Relaxed structures: V15Fe

Hydrostatic pressure was applied to V15Fe. The atoms and the lattice relaxed at each pressure.

V15Fe (Cmmm), at 4 GPa, relaxed in r2SCAN (VASP):
{"group": "Cmmm", "cell": {"a": 5.888, "b": 8.307, "c": 8.353}, "sites": [["Fe", "2d", 0, 0, 0.5], ["V", "2a", 0, 0, 0], ["V", "2b", 0, 0.5, 0], ["V", "2c", 0, 0.5, 0.5], ["V", "4e", 0.25, 0.25, 0], ["V", "4f", 0.25, 0.25, 0.5], ["V", "8n", 0, 0.2518, 0.2492], ["V", "8o", 0.2471, 0, 0.2574]]}

V15Fe (Cmmm), at 4 GPa, relaxed in PBEsol (VASP):
{"group": "Cmmm", "cell": {"a": 5.839, "b": 8.274, "c": 8.248}, "sites": [["Fe", "2d", 0, 0, 0.5], ["V", "2a", 0, 0, 0], ["V", "2b", 0, 0.5, 0], ["V", "2c", 0, 0.5, 0.5], ["V", "4e", 0.25, 0.25, 0], ["V", "4f", 0.25, 0.25, 0.5], ["V", "8n", 0, 0.2509, 0.25], ["V", "8o", 0.2477, 0, 0.2566]]}

V15Fe (Cmmm), at 8 GPa, relaxed in r2SCAN (VASP):
{"group": "Cmmm", "cell": {"a": 5.854, "b": 8.263, "c": 8.298}, "sites": [["Fe", "2d", 0, 0, 0.5], ["V", "2a", 0, 0, 0], ["V", "2b", 0, 0.5, 0], ["V", "2c", 0, 0.5, 0.5], ["V", "4e", 0.25, 0.25, 0], ["V", "4f", 0.25, 0.25, 0.5], ["V", "8n", 0, 0.2516, 0.2492], ["V", "8o", 0.2472, 0, 0.2573]]}

V15Fe (Cmmm), at 8 GPa, relaxed in PBEsol (VASP):
{"group": "Cmmm", "cell": {"a": 5.805, "b": 8.23, "c": 8.196}, "sites": [["Fe", "2d", 0, 0, 0.5], ["V", "2a", 0, 0, 0], ["V", "2b", 0, 0.5, 0], ["V", "2c", 0, 0.5, 0.5], ["V", "4e", 0.25, 0.25, 0], ["V", "4f", 0.25, 0.25, 0.5], ["V", "8n", 0, 0.2507, 0.25], ["V", "8o", 0.2478, 0, 0.2565]]}

V15Fe (Cmmm), at 16 GPa, relaxed in r2SCAN (VASP):
{"group": "Cmmm", "cell": {"a": 5.79, "b": 8.186, "c": 8.197}, "sites": [["Fe", "2d", 0, 0, 0.5], ["V", "2a", 0, 0, 0], ["V", "2b", 0, 0.5, 0], ["V", "2c", 0, 0.5, 0.5], ["V", "4e", 0.25, 0.25, 0], ["V", "4f", 0.25, 0.25, 0.5], ["V", "8n", 0, 0.2512, 0.2492], ["V", "8o", 0.2474, 0, 0.2571]]}

V15Fe (Cmmm), at 16 GPa, relaxed in PBEsol (VASP):
{"group": "Cmmm", "cell": {"a": 5.742, "b": 8.149, "c": 8.104}, "sites": [["Fe", "2d", 0, 0, 0.5], ["V", "2a", 0, 0, 0], ["V", "2b", 0, 0.5, 0], ["V", "2c", 0, 0.5, 0.5], ["V", "4e", 0.25, 0.25, 0], ["V", "4f", 0.25, 0.25, 0.5], ["V", "8n", 0, 0.2504, 0.2501], ["V", "8o", 0.248, 0, 0.2562]]}
